Relaxed point defects in CaGeO3 (I41/a)

Each is one defect in a periodic cell, named by the atoms that it adds and removes. Nearby atoms may have rearranged, and its site needn't be the most stable one. Unless it was free, the lattice is the bulk crystal's, which may come from another functional.

One interstitial Ni atom (Ca16Ge16NiO48, charge +2, atomic moments summing to 1.9 μB), relaxed in r2SCAN:
81
Lattice="6.2594 -6.2594 6.1809 6.2594 6.2594 6.1809 -6.2594 -6.2594 6.1809" pbc="T T T"
O -0.355 -0.916 2.099
Ge 3.134 -3.139 3.104
Ca 1.548 0.008 3.074
O 1.307 -2.628 3.556
O 3.57 0.97 3.795
Ge -0.037 -3.121 4.632
O 3.705 -2.611 4.814
O 1.71 -0.349 5.478
Ni 4.601 3.869 5.53
O -0.56 -1.82 5.744
O 5.442 2.086 5.718
O 0.454 -4.418 5.756
Ge -2.978 -4.703 6.091
Ge 2.933 -1.562 6.078
Ge -0.105 -6.206 6.199
Ca 6.263 -6.19 6.232
Ca 3.154 -4.655 6.202
Ca 6.229 -0.059 6.226
Ca 3.051 1.476 6.175
O 5.385 -4.146 6.594
O -4.122 -5.786 6.842
O 4.084 -0.483 6.836
O 1.606 -6.435 7.001
O -2.296 -3.476 7.132
O 2.259 -2.765 7.145
Ca -0.011 -3.114 7.705
Ge 6.29 -3.122 7.725
Ca 6.405 3.053 7.779
O -0.666 -5.658 7.901
O 0.47 -0.556 7.908
O 6.64 0.794 8.328
O -2.814 -7.668 8.579
O 3.62 -5.333 8.583
O 2.778 1.375 8.577
O 1.314 -8.844 8.79
O 7.301 -4.006 8.88
O 5.28 -2.225 8.872
Ge -1.618 -6.448 9.216
Ca -3.147 -3.192 9.198
Ca 3.249 -3.147 9.178
Ca 4.67 -0.033 9.235
Ge 1.558 0.151 9.195
Ge 4.691 -6.482 9.338
Ge 3.125 3.103 9.292
Ca 1.583 -6.285 9.37
Ge 7.857 0.142 9.403
O 1.186 -4.046 9.503
O 4.947 2.599 9.662
O -0.998 -2.36 9.827
O 2.608 -1.052 9.904
O 3.458 -7.675 9.976
O 9.083 1.373 9.983
O -0.379 -7.096 10.267
O 5.719 -5.706 10.621
Ge 0.286 -3.287 10.744
O 6.855 -0.587 10.734
Ca -0.003 -9.392 10.835
Ca 6.247 -3.131 10.786
O 2.536 -9.924 10.988
O 3.949 -3.483 11.352
O 8.724 -2.718 11.393
O 4.469 0.327 11.617
O 2.077 -5.719 11.716
O 10.274 -0.538 11.842
O 0.769 -2.102 11.97
Ge 6.233 -6.266 12.341
Ca 3.102 -1.559 12.334
Ca 3.087 -7.804 12.384
Ge 3.301 -4.693 12.434
Ge 8.92 -1.45 12.624
O 0.886 -8.355 12.749
O 6.788 -4.423 12.764
O 5.747 -1.825 12.788
O 4.497 -5.916 13.043
O 2.565 -3.647 13.73
O 9.9 -2.563 13.701
Ge 6.236 -3.142 13.903
O 2.681 -7.278 14.847
O 4.956 -3.685 15.023
Ca 4.702 -6.246 15.416
O 6.609 -5.448 16.459

One interstitial Ni atom (Ca16Ge16NiO48, charge +4, atomic moments summing to 3.7 μB), loosely relaxed in r2SCAN:
81
Lattice="6.2594 -6.2594 6.1809 6.2594 6.2594 6.1809 -6.2594 -6.2594 6.1809" pbc="T T T"
O -0.372 -0.877 2.123
Ca 1.564 -0.026 3.106
Ge -3.151 -3.156 3.156
Ge 3.124 -3.102 3.152
O 1.3 -2.614 3.595
O 3.599 1.011 3.761
Ge -0.015 -3.138 4.698
O 3.726 -2.61 4.843
Ni 4.923 3.843 5.102
O 1.712 -0.35 5.475
O 5.412 2.067 5.705
O 0.518 -4.465 5.768
O -0.56 -1.817 5.78
Ge -2.933 -4.719 6.077
Ge 2.905 -1.575 6.088
Ca 3.168 -4.682 6.209
Ge -0.012 -0.016 6.154
Ca 3.054 1.472 6.194
Ca -6.15 -6.185 6.254
Ca 6.136 -0.204 6.347
O 5.393 -4.18 6.564
O 1.753 -6.566 6.873
O -4.058 -5.782 6.885
O 4.023 -0.497 6.891
O -2.245 -3.497 7.114
O 2.23 -2.795 7.129
O 3.703 3.611 7.617
Ca -0.005 -3.153 7.731
Ge 6.244 -3.165 7.729
O -0.527 -5.739 7.909
O 0.445 -0.523 7.912
Ca 6.244 3.122 7.886
O 6.613 0.833 8.341
O -2.775 -7.65 8.623
O 3.602 -5.301 8.598
O 2.76 1.382 8.61
O 1.302 -8.832 8.812
O 5.241 -2.229 8.841
O 7.214 -4.064 8.905
Ge -1.576 -6.422 9.234
Ca 1.541 -6.33 9.191
Ca 3.183 -3.096 9.157
Ge 1.546 0.16 9.213
Ca 4.645 -0.02 9.283
Ge 4.672 -6.45 9.365
Ge 7.833 0.166 9.406
O 1.081 -4.027 9.523
O -1.183 -2.218 9.587
O 4.928 2.602 9.771
O 3.412 -7.627 10.009
O 2.593 -1.023 9.961
O 9.078 1.371 9.997
O -0.345 -7.037 10.33
O 5.696 -5.685 10.652
O 6.849 -0.639 10.692
Ca 0.002 -9.395 10.825
Ca 6.179 -3.149 10.776
O 2.518 -9.925 11.023
Ge 0.81 -3.88 11.204
O 3.883 -3.447 11.345
O 9.013 -2.755 11.318
O 4.518 0.314 11.634
O 1.836 -5.292 11.804
O 10.536 -0.693 11.843
O 0.692 -2.228 11.899
Ca 3.14 -7.865 12.37
Ca 3.179 -1.507 12.388
Ge 6.228 0 12.355
Ge 3.351 -4.581 12.547
Ge 9.156 -1.563 12.619
O 6.782 -4.413 12.747
O 0.929 -8.404 12.799
O 5.745 -1.842 12.769
O 4.413 -5.926 12.992
O 2.534 -3.568 13.781
Ge 6.255 -3.133 13.902
O 2.651 -7.249 14.796
O 4.939 -3.692 14.981
Ca 2.985 -9.495 15.266
Ca 4.69 -6.119 15.36
O 6.587 -5.443 16.469

One interstitial Ni atom (Ca16Ge16NiO48), loosely relaxed in r2SCAN:
81
Lattice="6.2594 -6.2594 6.1809 6.2594 6.2594 6.1809 -6.2594 -6.2594 6.1809" pbc="T T T"
O -0.38 -0.794 2.055
Ca 1.555 0.026 3.097
O 0.908 -2.304 3.707
O 3.621 0.987 3.763
Ni 1.85 -3.833 4.12
Ge -0.362 -3.003 4.727
O 3.894 -2.417 4.823
O 1.731 -0.324 5.531
O 0.446 -4.379 5.641
O 5.408 2.094 5.812
O -0.717 -1.763 5.94
Ge -2.973 -4.719 6.091
Ge 2.993 -1.528 6.099
Ca 3.16 1.576 6.158
Ca 3.331 -4.762 6.34
O 5.487 -4.202 6.58
O 1.756 -6.562 6.83
O -4.103 -5.8 6.85
O 4.108 -0.424 6.884
O 2.319 -2.79 7.119
O -2.277 -3.524 7.153
O 3.662 3.628 7.557
Ge 6.292 -3.126 7.726
Ca 6.287 3.138 7.747
Ca 0.034 -3.142 7.766
O -0.467 -5.638 7.873
O 0.505 -0.57 7.925
O 6.656 0.789 8.271
O -2.709 -7.542 8.474
O 2.729 1.4 8.553
O 3.621 -5.256 8.651
O 1.317 -8.804 8.847
O 5.215 -2.274 8.838
O 7.322 -3.99 8.88
Ge -1.513 -6.354 9.172
Ca 3.131 -3.1 9.242
Ca 4.679 -0.026 9.216
Ge 1.555 0.182 9.189
Ca 1.605 -6.207 9.297
Ca -3.111 -3.166 9.267
Ge 4.699 -6.437 9.354
Ge 7.807 0.031 9.368
O 1.066 -3.983 9.685
O -1.036 -2.312 9.673
O 4.824 2.524 9.694
O 2.642 -0.978 9.915
O 3.508 -7.666 9.989
O -0.304 -7.042 10.22
O 9.094 0.916 10.289
O 6.674 -0.642 10.622
O 5.748 -5.726 10.652
Ge 0.013 -3.138 10.84
Ca 6.266 -3.113 10.768
Ca 0.028 -9.368 10.854
O 2.525 -9.907 11.009
O 4.021 -3.49 11.289
O 8.548 -2.741 11.357
O 2.161 -5.78 11.685
O 4.502 0.328 11.656
O 10.517 -0.586 11.821
O 0.891 -2.106 11.974
Ca -0.004 -6.252 12.349
Ca 3.114 -1.561 12.259
Ca 0.074 -0.015 12.35
Ge 6.254 0.007 12.329
Ca 3.078 -7.799 12.441
Ge 6.25 -6.238 12.398
Ge 3.341 -4.688 12.368
Ge 9.232 -1.559 12.447
O 0.853 -8.324 12.754
O 6.826 -4.417 12.767
O 5.745 -1.815 12.796
O 4.529 -5.844 13.1
O 2.671 -3.584 13.62
Ge 6.344 -3.103 13.866
O 2.636 -7.341 14.744
O 5.073 -3.647 15.007
Ge 3.399 -2.982 15.285
Ge 9.338 -3.137 15.446
Ca 4.689 -6.369 15.513
O 6.606 -5.411 16.437

One interstitial Ni atom (Ca16Ge16NiO48, charge +1, atomic moments summing to 1 μB), relaxed in r2SCAN:
81
Lattice="6.2594 -6.2594 6.1809 6.2594 6.2594 6.1809 -6.2594 -6.2594 6.1809" pbc="T T T"
O -0.339 -0.896 2.095
Ge 3.161 -3.128 3.134
Ca 1.569 0.033 3.07
Ca 3.136 3.126 3.13
O 1.331 -2.604 3.569
O 3.599 0.991 3.804
Ge -0.022 -3.109 4.631
O 3.728 -2.595 4.843
O 1.722 -0.328 5.487
Ni 4.697 3.929 5.635
O 0.469 -4.392 5.773
O -0.556 -1.817 5.751
O 5.499 2.132 5.77
Ge -2.967 -4.683 6.117
Ge 2.945 -1.538 6.096
Ge -0.072 -6.191 6.192
Ca 3.195 -4.671 6.239
Ca 6.241 -0.03 6.208
Ca 3.089 1.555 6.159
O 5.448 -4.209 6.579
O -4.104 -5.789 6.845
O 4.094 -0.442 6.829
O 1.638 -6.477 6.945
O -2.312 -3.468 7.194
O 2.28 -2.753 7.157
Ca -0.01 -3.104 7.736
Ge 6.302 -3.145 7.717
Ca 6.466 3.087 7.748
O -0.622 -5.658 7.908
O 0.493 -0.568 7.911
O 6.668 0.824 8.297
O -2.795 -7.651 8.606
O 3.638 -5.299 8.594
O 2.797 1.395 8.567
O 1.302 -8.85 8.825
O 5.259 -2.251 8.839
O 7.331 -3.997 8.875
Ge -1.592 -6.428 9.225
Ca 3.216 -3.131 9.215
Ca 4.705 -0.02 9.226
Ge 1.587 0.164 9.177
Ge 4.702 -6.469 9.33
Ca 1.592 -6.272 9.328
Ge 3.136 3.125 9.269
Ge 7.864 0.178 9.396
O 1.16 -4.043 9.535
O 4.974 2.63 9.639
O -0.945 -2.292 9.835
O 2.671 -1.013 9.871
O 3.468 -7.656 9.965
O 9.085 1.391 10.015
O -0.355 -7.088 10.267
O 5.731 -5.708 10.624
O 6.793 -0.523 10.684
Ca 0.029 -9.397 10.842
Ge 0.31 -3.209 10.788
Ca 6.194 -3.179 10.774
O 2.577 -9.898 10.997
O 3.956 -3.504 11.367
O 8.351 -2.757 11.386
O 4.493 0.371 11.629
O 2.101 -5.74 11.723
O 10.257 -0.524 11.758
O 1.084 -2.151 11.962
Ca 3.092 -7.81 12.394
Ge 6.24 -6.264 12.356
Ca 3.222 -1.545 12.366
Ca 0.046 -0.028 12.363
Ge 3.303 -4.703 12.454
Ge 8.917 -1.514 12.475
O 0.879 -8.345 12.753
O 6.756 -4.445 12.804
O 5.722 -1.814 12.798
O 4.5 -5.934 13.057
O 9.852 -2.565 13.673
O 2.609 -3.665 13.772
Ge 6.243 -3.128 13.909
O 2.688 -7.254 14.862
O 4.973 -3.666 15.053
Ca 4.717 -6.251 15.45
O 6.646 -5.442 16.451

One interstitial Ni atom (Ca16Ge16NiO48, charge +3, atomic moments summing to 1 μB), loosely relaxed in r2SCAN:
81
Lattice="6.2594 -6.2594 6.1809 6.2594 6.2594 6.1809 -6.2594 -6.2594 6.1809" pbc="T T T"
O -0.374 -0.935 2.052
Ge 3.163 -3.146 3.129
Ca 1.546 -0.028 3.068
O 1.324 -2.624 3.581
O 3.559 0.954 3.831
Ge -0.067 -3.114 4.599
O 3.729 -2.61 4.832
O 1.691 -0.389 5.483
Ni 4.425 3.852 5.642
O 0.424 -4.406 5.729
O -0.588 -1.831 5.729
O 5.343 2.202 5.84
Ge -2.945 -4.714 6.041
Ge 2.925 -1.583 6.086
Ca -6.207 -6.23 6.193
Ca 2.981 1.445 6.169
Ge -0.1 -6.151 6.272
Ca 3.201 -4.665 6.258
Ca 6.212 -0.063 6.264
O 5.413 -4.192 6.585
O -4.077 -5.797 6.805
O 4.066 -0.492 6.845
O 1.598 -6.361 7.072
O -2.265 -3.485 7.084
O 2.261 -2.791 7.158
Ca 0 -3.116 7.686
Ge 6.275 -3.139 7.726
Ca 6.496 3.045 7.809
O -0.722 -5.638 7.929
O 0.45 -0.593 7.918
O 6.644 0.748 8.434
O 2.766 1.393 8.536
O -2.792 -7.682 8.589
O 3.638 -5.269 8.61
O 1.307 -8.854 8.829
O 7.29 -4.053 8.85
O 5.286 -2.233 8.897
Ca -3.156 -3.249 9.122
Ca 3.209 -3.119 9.221
Ca 4.616 -0.033 9.181
Ge 1.55 0.167 9.176
Ge -1.623 -6.458 9.261
Ge 4.69 -6.474 9.294
Ca 1.596 -6.26 9.391
Ge 7.949 0.126 9.401
O 1.093 -4 9.55
O 4.938 2.64 9.572
O 3.455 -7.666 9.919
O 2.609 -1.015 9.9
O 9.131 1.372 10.011
O -1.088 -2.31 10.091
O -0.361 -7.073 10.298
O 5.728 -5.734 10.601
Ca 0.013 -9.392 10.844
Ca 6.204 -3.282 10.759
Ge 0.278 -3.247 10.854
O 7.222 -0.648 10.916
O 2.572 -9.928 10.951
O 8.687 -2.845 11.258
O 3.955 -3.492 11.377
O 4.538 0.301 11.575
O 2.036 -5.688 11.741
O 10.164 -0.635 11.692
O 0.93 -2.138 12.036
Ca 3.082 -7.817 12.35
Ge 6.215 -6.301 12.333
Ge 8.583 -1.37 12.258
Ca 3.177 -1.559 12.358
Ge 3.296 -4.701 12.452
O 0.872 -8.351 12.765
O 6.783 -4.459 12.778
O 5.871 -1.834 12.758
O 4.489 -5.937 13.024
O 9.697 -2.454 13.491
O 2.583 -3.687 13.777
Ge 6.263 -3.159 13.91
O 2.737 -7.296 14.812
O 4.976 -3.679 15.023
Ca 4.716 -6.219 15.398
Ge 9.365 -3.129 15.412
O 6.61 -5.439 16.448
